Relaxed crystal structures

NdNi2Si2 (I4/mmm), relaxed in PBE:
{"group": "I4/mmm", "cell": {"a": 4.059, "c": 9.617}, "sites": [["Nd", "2a", 0, 0, 0], ["Ni", "4d", 0, 0.5, 0.25], ["Si", "4e", 0, 0, 0.3692]]}

Sc2NiSi2 (C2/m), relaxed in PBE:
{"group": "C2/m", "cell": {"a": 9.759, "b": 3.998, "c": 9.455, "beta": 117.99}, "sites": [["Sc", "4i", 0.0021, 0, 0.3266], ["Sc", "4i", 0.1847, 0, 0.1034], ["Ni", "4i", 0.276, 0, 0.6411], ["Si", "4i", 0.3559, 0, 0.434], ["Si", "4i", 0.4838, 0, 0.1208]]}

Sc2NiSi2 (P4/mbm), relaxed in PBE:
{"group": "P4/mbm", "cell": {"a": 6.166, "c": 4.23}, "sites": [["Ni", "2a", 0, 0, 0], ["Si", "4g", 0.3598, 0.8598, 0], ["Sc", "4h", 0.1703, 0.6703, 0.5]]}

Sc3Ni2Si4 (P-62m), relaxed in PBE:
{"group": "P-62m", "cell": {"a": 6.838, "c": 3.539}, "sites": [["Si", "1a", 0, 0, 0], ["Ni", "2c", "1/3", "2/3", 0], ["Si", "3f", 0.3432, 0, 0], ["Sc", "3g", 0.67, 0, 0.5]]}

Sc2NiSi2 (Immm), relaxed in PBE:
{"group": "Immm", "cell": {"a": 8.318, "b": 5.206, "c": 3.764}, "sites": [["Ni", "2a", 0, 0, 0], ["Sc", "4f", 0.2044, 0.5, 0], ["Si", "4h", 0, 0.2596, 0.5]]}
